Computed properties of Li3AgH4Se2S2 (P1)

Li3AgH4Se2S2 was modelled from LiHSe (Ama2; itself a constructed crystal) by replacing 25% of the Li by Na in an ordered pattern, then replacing Na by Ag, then making a 1 + 1 superlattice of Se and S (001) planes (on the ordered crystal's own axes).

Method
Structure relaxed by HSE06 in our DFT code. Relaxed separately: r2SCAN (our DFT code) and the machine-learned potential PET-OMat-S.

Computing times, on virtual CPUs of a shared AMD EPYC server
Method | k-points | One run
HSE06 (our DFT code) | 5×4×4 | 2 min on 2 CPUs
HSE06 (VASP) | 3×3×3 | not given
r2SCAN (our DFT code) | 5×4×4 | 84 s on 1 CPU
rSCAN (VASP) | 5×4×4 | not given
LMBJ (VASP) | 5×4×4 | not given
HSEsol (our DFT code) | 3×3×3 | 89 s on 1 CPU
PET-OMat-S | n/a | under 1 s on 1 CPU
One run is the wall time to compute the 12-atom cell from scratch, at fixed geometry with those k-points, plus any analysis of its bands, orbitals and charges, which differs between methods. Semilocal runs correct the energies, forces and stresses of HSE06 (VASP) and HSEsol (our DFT code) for a coarse k-mesh, and a single run's time leaves them out.

The formation energy's elemental references include the S8 molecule.

Structure
The crystal is triclinic (P1). Its primitive cell in POSCAR format:
Li3AgH4Se2S2
1.0
-0.1213 -5.808 0.0909
-5.8303 -0.1332 0.0882
-0.3089 0.0952 -6.2747
H Ag Li S Se
4 1 3 2 2
Direct
0.4378 0.9187 0.2482
0.9222 0.4373 0.2542
0.4592 0.0694 0.7874
0.9395 0.5481 0.7778
0.9775 0.013 0.9929
0.4938 0.5129 0.9995
0.0165 0.9941 0.4844
0.5047 0.4929 0.485
0.2751 0.7621 0.2483
0.7653 0.275 0.2528
0.2735 0.2437 0.7386
0.7637 0.7328 0.731

Properties
Method | Band gap (eV) | Formation energy (eV/atom) | Volume per atom (Å³) | Bulk modulus (GPa)
HSE06 | 3.61 | −0.627 | 17.71 | n/a
r2SCAN | 2.96 | −0.634 | 17.46 | n/a
PET-OMat-S | n/a | −0.568 | 17.84 | 21

In HSE06 the gap is direct in this ordered cell; the valence edge is mainly Se p and S p; the conduction edge is mainly Se s, S s and Ag s.

Stability
At 0 K, PBEsol in our DFT code finds almost no stiffness against one strain.